Relaxed structures: Pnma Ca3SiO(110) on Fm-3m CaF2(111)

1 cell of Ca3SiO(110) on 6 of CaF2(111), with [001] along [1-21]; the film is strained by +0.2% and −0.1% in the plane and +0.1% along its normal. The learned potential PET-MAD placed the film on the substrate, for up to three pairs of terminations. DFT then relaxed up to 6 Å on each side of the interface, with the rest of the substrate held and the rest of the film rigid, and the same atoms of each slab alone.

The interface (90 Ca, 72 F, 18 O and 18 Si atoms), relaxed in r2SCAN+rVV10:
198
Lattice="0 6.6465 0 -11.5121 0 0 0 0 57.6" pbc="T T F"
F -11.508 0.002 7.14
F -7.67 0.002 7.14
F -3.833 0.002 7.14
F -9.589 3.325 7.14
F -5.752 3.325 7.14
F -1.914 3.325 7.14
Ca -9.591 1.106 7.949
Ca -5.754 1.106 7.949
Ca -1.917 1.106 7.949
Ca -11.51 4.429 7.949
Ca -7.673 4.429 7.949
Ca -3.835 4.429 7.949
F -11.508 2.216 8.74
F -7.67 2.216 8.74
F -3.833 2.216 8.74
F -9.589 5.539 8.74
F -5.752 5.539 8.74
F -1.914 5.539 8.74
F -9.593 1.107 10.282
F -5.756 1.107 10.282
F -1.918 1.107 10.282
F -7.674 4.431 10.282
F -3.837 4.431 10.282
F 0 4.431 10.282
Ca -7.678 2.215 11.066
Ca -3.841 2.215 11.066
Ca -0.004 2.215 11.066
Ca -9.597 5.538 11.066
Ca -5.76 5.538 11.066
Ca -1.922 5.538 11.066
F -9.593 3.322 11.854
F -5.756 3.322 11.854
F -1.919 3.322 11.854
F -7.675 6.645 11.854
F -3.837 6.645 11.854
F 0 6.645 11.854
F -7.675 2.216 13.426
F -3.837 2.216 13.426
F 0 2.216 13.426
F -9.593 5.539 13.426
F -5.756 5.539 13.426
F -1.919 5.539 13.426
Ca -7.675 0 14.209
Ca -3.837 0 14.209
Ca 0 0 14.209
Ca -9.593 3.323 14.209
Ca -5.756 3.323 14.209
Ca -1.919 3.323 14.209
F -9.593 1.108 14.992
F -5.756 1.108 14.992
F -1.919 1.108 14.992
F -7.675 4.431 14.992
F -3.837 4.431 14.992
F 0 4.431 14.992
F -7.675 0 16.559
F -3.837 0 16.559
F 0 0 16.559
F -9.593 3.323 16.559
F -5.756 3.323 16.559
F -1.919 3.323 16.559
Ca -9.593 1.108 17.342
Ca -5.756 1.108 17.342
Ca -1.919 1.108 17.342
Ca -7.675 4.431 17.342
Ca -3.837 4.431 17.342
Ca 0 4.431 17.342
F -7.675 2.216 18.125
F -3.837 2.216 18.125
F 0 2.216 18.125
F -9.593 5.539 18.125
F -5.756 5.539 18.125
F -1.919 5.539 18.125
F -9.599 1.07 19.669
F -5.757 1.121 19.669
F -1.908 1.086 19.693
F -7.67 4.433 19.7
F -3.846 4.445 19.7
F -0.001 4.447 19.678
Ca -5.756 5.531 20.442
Ca -7.675 2.221 20.467
Ca -3.853 2.235 20.467
Ca -0.011 2.261 20.474
Ca -9.598 5.497 20.483
Ca -1.895 5.527 20.503
F -7.637 0.053 21.221
F -3.875 0.051 21.219
F -9.569 3.184 21.235
F -1.978 3.257 21.231
F -11.47 0.07 21.292
F -5.771 3.298 21.323
F -0.004 4.061 22.595
F -9.359 5.431 22.77
F -5.756 5.517 22.776
F -2.048 5.623 22.817
F -7.733 2.303 22.939
F -3.808 2.318 22.906
Ca -7.584 0.045 23.494
Ca -3.92 0.099 23.49
Ca -11.402 6.148 23.524
F -0.154 1.732 23.696
Ca -9.729 3.205 23.699
Ca -5.787 3.395 23.72
Ca -1.882 3.367 23.67
F -5.764 1.157 24.36
F -3.888 4.648 24.546
F -9.408 0.692 24.672
F -7.641 4.68 24.669
F -2.362 0.792 24.989
Si -0.093 4.424 26.122
Ca -0.25 1.311 26.291
Ca -2.836 5.644 26.431
Ca -8.963 5.7 26.437
O -9.845 0.877 27.656
O -3.884 4.336 27.814
Ca -4.985 2.621 28.588
Ca -10.31 2.901 28.683
Si -2.166 0.856 28.942
Ca -2.008 3.882 28.887
Si -7.719 4.423 28.991
Ca -11.017 6.162 29
Ca -7.982 0.824 29.083
Ca -4.843 5.779 29.177
O -5.9 1.02 30.201
O -0.099 4.246 30.245
Ca -6.837 2.762 31.462
Si -9.675 0.975 31.625
Ca -3.933 1.222 31.563
Ca -0.827 2.459 31.583
Ca -9.71 4.486 31.608
Ca -1.317 5.755 31.638
Si -3.986 4.283 31.711
Ca -6.749 6.072 31.791
O -2.029 0.969 32.963
O -7.784 4.293 32.962
Ca -8.838 2.574 34.181
Ca -0.106 0.741 34.313
Si -5.885 0.965 34.338
Ca -5.853 4.063 34.303
Si -0.096 4.287 34.295
Ca -3.166 6.034 34.287
Ca -2.808 2.705 34.353
Ca -8.637 5.894 34.461
O -9.706 0.969 35.672
O -3.95 4.292 35.672
Ca -10.77 2.691 36.884
Si -2.016 0.974 37.007
Ca -7.789 1.194 37.026
Si -7.804 4.298 37.05
Ca -2.041 4.518 37.036
Ca -5.088 5.88 36.993
Ca -4.733 2.553 37.057
Ca -10.572 6.013 37.162
O -5.869 0.969 38.382
O -0.112 4.293 38.382
Ca -1.165 2.574 39.6
Ca -3.946 0.741 39.732
Ca -9.693 4.063 39.722
Si -3.935 4.287 39.714
Ca -7.006 6.034 39.706
Si -9.725 0.965 39.757
Ca -6.648 2.705 39.772
Ca -0.965 5.894 39.88
O -2.034 0.969 41.092
O -7.79 4.292 41.092
Ca -3.098 2.691 42.303
Si -5.856 0.974 42.426
Ca -0.117 1.194 42.445
Ca -8.928 5.88 42.412
Ca -8.573 2.553 42.476
Si -0.132 4.298 42.469
Ca -5.881 4.518 42.455
Ca -2.9 6.013 42.581
O -9.709 0.969 43.801
O -3.952 4.293 43.8
Ca -5.005 2.574 45.02
Si -7.752 4.312 45.035
Si -2.066 0.96 45.121
Ca -10.4 2.841 45.117
Ca -2.029 4.07 45.132
Ca -7.802 0.711 45.218
Ca -10.922 6.133 45.166
Ca -4.888 5.854 45.299
O -0.126 4.332 46.45
O -5.848 0.936 46.565
Ca -6.908 2.807 47.622
Ca -3.787 1.135 47.691
Ca -0.674 2.417 47.732
Si -4.068 4.189 47.711
Si -9.524 1.083 47.843
Ca -9.761 4.725 47.874
Ca -1.471 5.658 47.979
Ca -6.768 5.991 48.239
O -7.865 4.266 48.996
O -1.949 1.084 49.135
Ca -2.73 3.029 50.187
Si -0.109 4.14 50.292
Ca -0.11 0.56 50.394
Ca -8.927 3.034 50.371

The strained slab of Pnma Ca3SiO(110) alone (54 Ca, 18 O and 18 Si atoms), relaxed in r2SCAN+rVV10:
90
Lattice="0 6.6465 0 -11.5121 0 0 0 0 38.4" pbc="T T F"
Ca -0.139 1.325 7.165
Si -0.155 4.424 7.242
Ca -2.837 5.524 7.204
Ca -9.039 5.534 7.354
O -9.808 0.822 8.432
O -3.908 4.315 8.585
Ca -4.998 2.596 9.373
Ca -10.319 2.883 9.572
Si -2.224 0.834 9.714
Ca -2.015 3.867 9.704
Si -7.711 4.398 9.83
Ca -11.056 6.131 9.826
Ca -7.982 0.794 9.888
Ca -4.845 5.76 9.978
O -5.912 1 11.007
O -0.122 4.238 11.117
Ca -6.855 2.743 12.273
Si -9.697 0.972 12.434
Ca -3.952 1.214 12.362
Ca -0.848 2.46 12.424
Ca -9.731 4.492 12.447
Si -4.008 4.27 12.531
Ca -1.347 5.738 12.464
Ca -6.755 6.051 12.601
O -2.05 0.956 13.777
O -7.806 4.279 13.777
Ca -8.859 2.561 14.996
Ca -0.127 0.728 15.127
Ca -5.874 4.05 15.117
Si -0.117 4.273 15.109
Ca -3.187 6.021 15.102
Si -5.906 0.951 15.152
Ca -2.829 2.692 15.167
Ca -8.659 5.881 15.275
O -9.727 0.956 16.487
O -3.971 4.279 16.487
Ca -10.791 2.678 17.698
Si -2.037 0.96 17.821
Ca -7.81 1.181 17.84
Ca -5.109 5.867 17.807
Ca -4.754 2.54 17.872
Si -7.825 4.285 17.864
Ca -2.062 4.505 17.85
Ca -10.594 6 17.977
O -5.89 0.956 19.196
O -0.133 4.279 19.196
Ca -1.187 2.561 20.415
Ca -3.967 0.728 20.546
Ca -9.714 4.05 20.536
Si -3.957 4.273 20.528
Ca -7.027 6.021 20.521
Si -9.746 0.951 20.571
Ca -6.669 2.692 20.586
Ca -0.986 5.881 20.694
O -2.055 0.956 21.906
O -7.811 4.279 21.906
Ca -3.119 2.678 23.117
Si -5.877 0.96 23.24
Ca -8.949 5.867 23.226
Ca -0.138 1.181 23.259
Ca -8.594 2.54 23.291
Si -0.153 4.285 23.283
Ca -5.902 4.505 23.269
Ca -2.921 6 23.396
O -9.73 0.956 24.615
O -3.973 4.279 24.615
Ca -5.027 2.561 25.834
Si -7.773 4.299 25.849
Si -2.088 0.947 25.936
Ca -10.421 2.828 25.931
Ca -2.05 4.057 25.946
Ca -7.823 0.697 26.033
Ca -10.944 6.12 25.981
Ca -4.91 5.841 26.113
O -0.147 4.319 27.264
O -5.869 0.922 27.379
Ca -6.93 2.793 28.436
Ca -3.808 1.122 28.505
Ca -0.695 2.404 28.546
Si -4.089 4.175 28.525
Si -9.545 1.069 28.658
Ca -9.783 4.712 28.689
Ca -1.493 5.644 28.794
Ca -6.789 5.978 29.053
O -7.886 4.253 29.811
O -1.971 1.071 29.949
Ca -2.751 3.016 31.002
Si -0.131 4.126 31.107
Ca -0.131 0.546 31.208
Ca -8.948 3.021 31.185

The interface (90 Ca, 72 F, 18 O and 18 Si atoms), relaxed in r2SCAN+rVV10:
198
Lattice="0 6.6465 0 -11.5121 0 0 0 0 57.6" pbc="T T F"
F -11.508 0.002 7.119
F -7.67 0.002 7.119
F -3.833 0.002 7.119
F -9.589 3.325 7.119
F -5.752 3.325 7.119
F -1.914 3.325 7.119
Ca -9.591 1.106 7.928
Ca -5.754 1.106 7.928
Ca -1.917 1.106 7.928
Ca -11.51 4.429 7.928
Ca -7.673 4.429 7.928
Ca -3.835 4.429 7.928
F -11.508 2.216 8.718
F -7.67 2.216 8.718
F -3.833 2.216 8.718
F -9.589 5.539 8.718
F -5.752 5.539 8.718
F -1.914 5.539 8.718
F -9.593 1.107 10.261
F -5.756 1.107 10.261
F -1.918 1.107 10.261
F -7.674 4.431 10.261
F -3.837 4.431 10.261
F 0 4.431 10.261
Ca -7.678 2.215 11.044
Ca -3.841 2.215 11.044
Ca -0.004 2.215 11.044
Ca -9.597 5.538 11.044
Ca -5.76 5.538 11.044
Ca -1.922 5.538 11.044
F -9.593 3.322 11.833
F -5.756 3.322 11.833
F -1.919 3.322 11.833
F -7.675 6.645 11.833
F -3.837 6.645 11.833
F 0 6.645 11.833
F -7.675 2.216 13.404
F -3.837 2.216 13.404
F 0 2.216 13.404
F -9.593 5.539 13.404
F -5.756 5.539 13.404
F -1.919 5.539 13.404
Ca -7.675 0 14.188
Ca -3.837 0 14.188
Ca 0 0 14.188
Ca -9.593 3.323 14.188
Ca -5.756 3.323 14.188
Ca -1.919 3.323 14.188
F -9.593 1.108 14.971
F -5.756 1.108 14.971
F -1.919 1.108 14.971
F -7.675 4.431 14.971
F -3.837 4.431 14.971
F 0 4.431 14.971
F -7.675 0 16.537
F -3.837 0 16.537
F 0 0 16.537
F -9.593 3.323 16.537
F -5.756 3.323 16.537
F -1.919 3.323 16.537
Ca -9.593 1.108 17.321
Ca -5.756 1.108 17.321
Ca -1.919 1.108 17.321
Ca -7.675 4.431 17.321
Ca -3.837 4.431 17.321
Ca 0 4.431 17.321
F -7.675 2.216 18.104
F -3.837 2.216 18.104
F 0 2.216 18.104
F -9.593 5.539 18.104
F -5.756 5.539 18.104
F -1.919 5.539 18.104
F -3.842 4.394 19.649
F -0.001 4.443 19.648
F -9.603 1.12 19.679
F -5.756 1.122 19.656
F -1.914 1.11 19.679
F -7.665 4.407 19.67
Ca -0.001 2.207 20.423
Ca -1.917 5.543 20.445
Ca -9.608 5.556 20.446
Ca -7.651 2.2 20.48
Ca -3.843 2.175 20.461
Ca -5.766 5.582 20.454
F -9.633 3.374 21.197
F -1.881 3.376 21.203
F -3.809 6.508 21.213
F -7.732 6.576 21.21
F -5.716 3.391 21.267
F -0.014 6.619 21.304
F -5.762 0.746 22.564
F -3.606 2.115 22.748
F -0.003 2.191 22.758
F -7.808 2.291 22.791
F -9.562 5.639 22.886
F -1.978 5.624 22.921
Ca -5.656 2.825 23.501
Ca -9.675 3.419 23.468
Ca -1.832 3.369 23.478
Ca -7.633 0.037 23.647
Ca -0.025 0.069 23.702
F -5.886 5.061 23.654
Ca -3.967 6.546 23.664
F -0.006 4.477 24.338
F -9.64 1.324 24.524
F -1.889 1.349 24.645
F -3.657 3.997 24.67
F -8.084 4.106 24.942
Si -5.84 1.091 26.097
Ca -5.953 4.635 26.247
Ca -8.571 2.324 26.403
Ca -3.194 2.349 26.423
O -4.078 4.19 27.637
O -9.638 1.02 27.782
Ca -10.767 5.987 28.624
Ca -4.572 6.194 28.703
Ca -7.765 0.536 28.847
Si -7.914 4.178 28.914
Si -1.975 1.084 28.992
Ca -5.259 2.819 28.953
Ca -10.573 2.486 29.127
Ca -2.228 4.141 29.064
O -5.867 0.928 30.227
O -0.153 4.331 30.183
Ca -1.141 6.005 31.51
Ca -3.963 1.163 31.584
Ca -7.063 2.488 31.55
Si -3.946 4.311 31.619
Ca -9.708 4.552 31.556
Ca -6.635 5.844 31.621
Si -9.741 0.944 31.659
Ca -0.951 2.671 31.713
O -2.047 0.967 32.944
O -7.802 4.29 32.944
Ca -8.855 2.572 34.163
Ca -0.124 0.739 34.294
Si -5.902 0.962 34.319
Ca -2.826 2.703 34.334
Ca -5.871 4.061 34.284
Si -0.114 4.284 34.276
Ca -3.184 6.032 34.269
Ca -8.655 5.892 34.443
O -9.724 0.967 35.654
O -3.968 4.29 35.654
Ca -10.788 2.688 36.865
Si -2.034 0.971 36.988
Ca -7.807 1.192 37.007
Ca -4.751 2.551 37.039
Si -7.822 4.296 37.031
Ca -2.059 4.515 37.017
Ca -5.106 5.878 36.974
Ca -10.59 6.01 37.144
O -5.887 0.967 38.363
O -0.13 4.29 38.363
Ca -1.183 2.572 39.582
Ca -3.964 0.739 39.713
Si -9.742 0.962 39.738
Ca -9.711 4.061 39.703
Si -3.953 4.284 39.695
Ca -7.024 6.032 39.688
Ca -6.666 2.703 39.753
Ca -0.983 5.892 39.862
O -2.052 0.967 41.073
O -7.808 4.29 41.073
Ca -3.116 2.688 42.284
Si -5.874 0.971 42.407
Ca -0.135 1.192 42.427
Si -0.15 4.296 42.45
Ca -5.899 4.515 42.436
Ca -8.946 5.878 42.393
Ca -8.591 2.551 42.458
Ca -2.918 6.01 42.563
O -9.727 0.967 43.782
O -3.97 4.29 43.782
Si -2.046 0.985 45.05
Ca -5.023 2.572 45.001
Ca -10.825 5.937 45.035
Ca -7.795 0.726 45.116
Si -7.785 4.244 45.085
Ca -10.592 2.587 45.221
Ca -2.035 4.017 45.182
Ca -4.705 5.981 45.215
O -5.882 0.959 46.427
O -0.099 4.256 46.537
Ca -1.19 6.084 47.635
Si -9.826 0.874 47.658
Ca -9.555 4.447 47.671
Ca -6.454 5.753 47.766
Ca -4.017 1.403 47.879
Ca -7.193 2.372 47.88
Si -3.784 4.392 47.855
Ca -1 2.606 48.157
O -2.123 0.918 48.991
O -7.746 4.416 49.122
Ca -8.533 6.402 50.151
Si -5.898 0.827 50.282
Ca -5.959 3.87 50.416
Ca -3.21 6.334 50.356

The strained slab of Pnma Ca3SiO(110) alone (54 Ca, 18 O and 18 Si atoms), relaxed in r2SCAN+rVV10:
90
Lattice="0 6.6465 0 -11.5121 0 0 0 0 38.4" pbc="T T F"
Ca -5.863 4.64 7.131
Si -5.9 1.08 7.224
Ca -8.578 2.191 7.181
Ca -3.267 2.172 7.351
O -4.041 4.126 8.416
O -9.664 0.991 8.562
Ca -10.78 5.955 9.422
Ca -4.583 6.176 9.591
Ca -7.773 0.519 9.675
Si -7.973 4.149 9.695
Si -1.967 1.054 9.842
Ca -5.297 2.788 9.787
Ca -10.579 2.46 9.937
Ca -2.231 4.107 9.877
O -0.166 4.307 10.998
O -5.888 0.918 11.104
Ca -1.161 5.985 12.329
Ca -3.984 1.167 12.429
Ca -7.093 2.473 12.38
Si -3.969 4.304 12.438
Ca -9.727 4.541 12.365
Si -9.76 0.927 12.486
Ca -0.957 2.648 12.533
Ca -6.655 5.846 12.473
O -2.067 0.952 13.766
O -7.822 4.275 13.766
Ca -8.875 2.557 14.985
Ca -0.143 0.724 15.116
Si -5.922 0.947 15.141
Ca -5.891 4.046 15.106
Si -0.133 4.269 15.098
Ca -3.203 6.017 15.091
Ca -2.846 2.688 15.156
Ca -8.675 5.877 15.264
O -9.744 0.952 16.476
O -3.987 4.275 16.476
Ca -10.808 2.674 17.687
Si -2.053 0.956 17.81
Ca -7.827 1.177 17.829
Ca -2.079 4.501 17.839
Ca -5.125 5.863 17.796
Ca -4.77 2.536 17.86
Si -7.842 4.281 17.853
Ca -10.61 5.996 17.966
O -5.907 0.952 19.185
O -0.15 4.275 19.185
Ca -1.203 2.557 20.404
Ca -3.983 0.724 20.535
Ca -9.731 4.046 20.525
Si -3.973 4.269 20.517
Ca -7.043 6.017 20.51
Si -9.762 0.947 20.56
Ca -6.685 2.688 20.575
Ca -1.003 5.877 20.683
O -2.072 0.952 21.895
O -7.827 4.275 21.895
Ca -3.136 2.674 23.106
Si -5.893 0.956 23.229
Ca -0.154 1.177 23.248
Ca -8.965 5.863 23.215
Ca -8.61 2.536 23.279
Si -0.17 4.281 23.272
Ca -5.918 4.501 23.258
Ca -2.938 5.996 23.385
O -9.746 0.952 24.604
O -3.99 4.275 24.604
Ca -5.043 2.557 25.823
Ca -7.814 0.712 25.938
Si -2.066 0.97 25.871
Si -7.805 4.229 25.907
Ca -10.844 5.923 25.857
Ca -10.611 2.573 26.042
Ca -2.055 4.002 26.004
Ca -4.724 5.966 26.037
O -5.902 0.945 27.249
O -0.119 4.241 27.359
Si -9.845 0.859 28.48
Ca -9.574 4.433 28.492
Ca -1.209 6.07 28.456
Ca -6.474 5.738 28.588
Ca -4.037 1.389 28.7
Ca -7.213 2.357 28.702
Si -3.803 4.377 28.677
Ca -1.02 2.591 28.979
O -2.143 0.903 29.812
O -7.765 4.401 29.944
Ca -8.552 6.387 30.973
Si -5.918 0.813 31.103
Ca -5.979 3.856 31.237
Ca -3.23 6.319 31.178

The interface (90 Ca, 72 F, 18 O and 18 Si atoms), relaxed in r2SCAN+rVV10:
198
Lattice="0 6.6465 0 -11.5121 0 0 0 0 57.6" pbc="T T F"
F -11.508 0.002 7.059
F -7.67 0.002 7.059
F -3.833 0.002 7.059
F -9.589 3.325 7.059
F -5.752 3.325 7.059
F -1.914 3.325 7.059
Ca -9.591 1.106 7.868
Ca -5.754 1.106 7.868
Ca -1.917 1.106 7.868
Ca -11.51 4.429 7.868
Ca -7.673 4.429 7.868
Ca -3.835 4.429 7.868
F -11.508 2.216 8.658
F -7.67 2.216 8.658
F -3.833 2.216 8.658
F -9.589 5.539 8.658
F -5.752 5.539 8.658
F -1.914 5.539 8.658
F -9.593 1.107 10.201
F -5.756 1.107 10.201
F -1.918 1.107 10.201
F -7.674 4.431 10.201
F -3.837 4.431 10.201
F 0 4.431 10.201
Ca -7.678 2.215 10.984
Ca -3.841 2.215 10.984
Ca -0.004 2.215 10.984
Ca -9.597 5.538 10.984
Ca -5.76 5.538 10.984
Ca -1.922 5.538 10.984
F -9.593 3.322 11.773
F -5.756 3.322 11.773
F -1.919 3.322 11.773
F -7.675 6.645 11.773
F -3.837 6.645 11.773
F 0 6.645 11.773
F -7.675 2.216 13.344
F -3.837 2.216 13.344
F 0 2.216 13.344
F -9.593 5.539 13.344
F -5.756 5.539 13.344
F -1.919 5.539 13.344
Ca -7.675 0 14.127
Ca -3.837 0 14.127
Ca 0 0 14.127
Ca -9.593 3.323 14.127
Ca -5.756 3.323 14.127
Ca -1.919 3.323 14.127
F -9.593 1.108 14.911
F -5.756 1.108 14.911
F -1.919 1.108 14.911
F -7.675 4.431 14.911
F -3.837 4.431 14.911
F 0 4.431 14.911
F -7.675 0 16.477
F -3.837 0 16.477
F 0 0 16.477
F -9.593 3.323 16.477
F -5.756 3.323 16.477
F -1.919 3.323 16.477
Ca -9.593 1.108 17.261
Ca -5.756 1.108 17.261
Ca -1.919 1.108 17.261
Ca -7.675 4.431 17.261
Ca -3.837 4.431 17.261
Ca 0 4.431 17.261
F -7.675 2.216 18.044
F -3.837 2.216 18.044
F 0 2.216 18.044
F -9.593 5.539 18.044
F -5.756 5.539 18.044
F -1.919 5.539 18.044
F -9.591 1.113 19.62
F -5.76 1.115 19.617
F -1.919 1.133 19.601
F -7.682 4.435 19.594
F -3.838 4.388 19.594
F -0.011 4.412 19.614
Ca -7.71 2.212 20.388
Ca -3.84 2.173 20.4
Ca -0.006 2.225 20.438
Ca -9.572 5.521 20.392
Ca -5.758 5.537 20.374
Ca -1.917 5.59 20.376
F -11.454 6.597 21.13
F -7.631 0.005 21.217
F -9.579 3.337 21.203
F -5.828 3.358 21.153
F -1.954 3.405 21.218
F -3.874 6.507 21.154
F -1.933 0.743 22.49
F -4.083 2.129 22.689
F -9.547 5.565 22.712
F -7.766 2.203 22.791
F -11.382 2.351 22.827
F -5.7 5.582 22.833
Ca -2.062 2.821 23.446
Ca -5.89 3.347 23.418
Ca -0.015 0.044 23.471
Ca -7.631 0.022 23.565
Ca -3.726 6.53 23.614
Ca -9.581 3.425 23.684
F -1.794 5.044 23.654
F -7.667 4.487 24.367
F -5.749 1.302 24.539
F -9.519 0.964 24.559
F -4.087 4.051 24.623
F -10.88 4.976 24.893
Si -1.701 1.204 26.018
Ca -1.537 4.779 26.187
Ca -4.436 2.42 26.312
Ca -10.362 6.634 26.533
O -11.319 4.672 27.68
O -5.426 1.181 27.799
Ca -0.768 2.668 28.555
Ca -6.523 6.151 28.685
Ca -3.521 0.733 28.805
Si -3.605 4.329 28.867
Ca -9.468 4.203 28.956
Si -9.318 1.093 29.06
Ca -6.277 2.653 29.161
Ca -0.656 5.955 29.257
O -7.44 4.44 30.192
O -1.665 1.122 30.263
Ca -2.726 2.864 31.4
Ca -8.49 6.091 31.541
Ca -11.266 1.369 31.613
Ca -5.508 4.689 31.596
Si -5.496 1.096 31.682
Ca -8.238 2.77 31.708
Si -11.248 4.438 31.687
Ca -2.588 6.236 31.82
O -9.345 1.126 32.969
O -3.589 4.449 32.969
Ca -4.642 2.731 34.188
Ca -7.422 0.898 34.319
Si -1.689 1.121 34.344
Ca -1.657 4.22 34.309
Si -7.412 4.444 34.301
Ca -10.482 6.191 34.294
Ca -10.124 2.862 34.359
Ca -4.442 6.051 34.468
O -5.511 1.126 35.679
O -11.266 4.449 35.679
Ca -6.575 2.848 36.891
Si -9.332 1.131 37.013
Ca -3.593 1.351 37.033
Ca -9.357 4.675 37.042
Ca -0.892 6.037 37
Ca -0.537 2.71 37.064
Si -3.608 4.455 37.056
Ca -6.377 6.17 37.169
O -1.673 1.126 38.388
O -7.429 4.449 38.388
Ca -8.482 2.731 39.607
Ca -11.262 0.898 39.738
Ca -5.497 4.22 39.728
Si -11.252 4.444 39.72
Ca -2.81 6.191 39.713
Si -5.529 1.121 39.763
Ca -2.452 2.862 39.779
Ca -8.282 6.051 39.887
O -9.35 1.126 41.098
O -3.594 4.449 41.098
Ca -10.415 2.848 42.31
Si -1.66 1.131 42.432
Ca -4.732 6.037 42.419
Ca -7.433 1.351 42.452
Ca -4.377 2.71 42.483
Si -7.448 4.455 42.475
Ca -1.685 4.675 42.461
Ca -10.216 6.17 42.588
O -5.513 1.126 43.807
O -11.268 4.449 43.807
Ca -0.809 2.731 45.026
Ca -3.589 0.854 45.12
Si -9.37 1.157 45.096
Si -3.603 4.452 45.08
Ca -6.613 6.147 45.113
Ca -9.347 4.198 45.194
Ca -6.347 2.82 45.261
Ca -0.599 6.069 45.343
O -1.701 1.127 46.46
O -7.426 4.465 46.597
Ca -2.796 2.86 47.51
Si -5.557 1.132 47.688
Ca -8.605 6.231 47.652
Ca -11.372 1.522 47.943
Si -11.242 4.569 47.861
Ca -5.441 4.696 47.928
Ca -2.599 6.204 48.121
Ca -8.335 2.751 48.153
O -9.455 1.08 49.034
O -3.572 4.152 49.182
Ca -4.368 2.14 50.201
Si -1.677 1.106 50.438
Ca -1.616 4.088 50.36
Ca -10.511 6.616 50.5

The strained slab of Pnma Ca3SiO(110) alone (54 Ca, 18 O and 18 Si atoms), relaxed in r2SCAN+rVV10:
90
Lattice="0 6.6465 0 -11.5121 0 0 0 0 38.4" pbc="T T F"
Ca -4.385 2.198 7.075
Si -1.715 1.108 7.151
Ca -1.79 4.754 7.203
Ca -10.542 0.06 7.398
O -11.349 4.723 8.417
O -5.46 1.141 8.562
Ca -0.777 2.672 9.449
Ca -6.545 6.12 9.487
Ca -3.563 0.75 9.7
Ca -9.499 4.221 9.728
Si -3.676 4.295 9.696
Si -9.331 1.093 9.875
Ca -6.325 2.635 9.924
Ca -0.684 6.001 10.055
O -7.475 4.427 10.978
O -1.692 1.119 11.142
Ca -2.756 2.856 12.24
Ca -8.518 6.083 12.341
Ca -5.538 4.668 12.395
Si -5.526 1.087 12.482
Ca -11.295 1.36 12.454
Ca -8.274 2.76 12.498
Si -11.284 4.436 12.485
Ca -2.601 6.226 12.656
O -9.372 1.118 13.782
O -3.615 4.441 13.782
Ca -4.668 2.722 15.001
Ca -7.449 0.889 15.132
Ca -1.684 4.212 15.122
Si -7.438 4.435 15.114
Ca -10.509 6.183 15.107
Si -1.715 1.113 15.157
Ca -10.151 2.853 15.172
Ca -4.468 6.043 15.281
O -5.537 1.117 16.492
O -11.293 4.441 16.492
Ca -6.601 2.839 17.704
Si -9.359 1.122 17.826
Ca -3.62 1.342 17.846
Ca -0.919 6.028 17.812
Ca -0.564 2.701 17.877
Si -3.635 4.447 17.869
Ca -9.384 4.666 17.855
Ca -6.403 6.161 17.982
O -1.7 1.118 19.201
O -7.455 4.441 19.201
Ca -8.508 2.722 20.42
Ca -5.524 4.212 20.541
Si -11.278 4.435 20.533
Ca -2.836 6.183 20.526
Ca -11.289 0.889 20.551
Si -5.555 1.113 20.576
Ca -2.479 2.853 20.591
Ca -8.308 6.043 20.7
O -9.377 1.117 21.911
O -3.621 4.441 21.911
Ca -10.441 2.839 23.123
Si -1.687 1.122 23.245
Ca -4.759 6.028 23.232
Ca -7.46 1.342 23.265
Ca -4.404 2.701 23.296
Si -7.475 4.447 23.288
Ca -1.712 4.666 23.274
Ca -10.243 6.161 23.401
O -5.54 1.118 24.62
O -11.295 4.441 24.62
Ca -0.836 2.722 25.839
Ca -3.616 0.846 25.933
Si -9.396 1.148 25.909
Si -3.63 4.443 25.893
Ca -6.639 6.138 25.926
Ca -9.374 4.189 26.007
Ca -6.374 2.812 26.074
Ca -0.626 6.06 26.156
O -1.728 1.118 27.273
O -7.452 4.456 27.411
Ca -2.822 2.851 28.323
Si -5.584 1.123 28.501
Ca -8.632 6.222 28.465
Si -11.268 4.56 28.674
Ca -5.467 4.687 28.741
Ca -11.398 1.514 28.756
Ca -2.626 6.195 28.934
Ca -8.362 2.742 28.965
O -9.481 1.071 29.847
O -3.598 4.144 29.995
Ca -4.394 2.131 31.014
Ca -1.642 4.08 31.173
Si -1.704 1.097 31.251
Ca -10.537 6.608 31.313
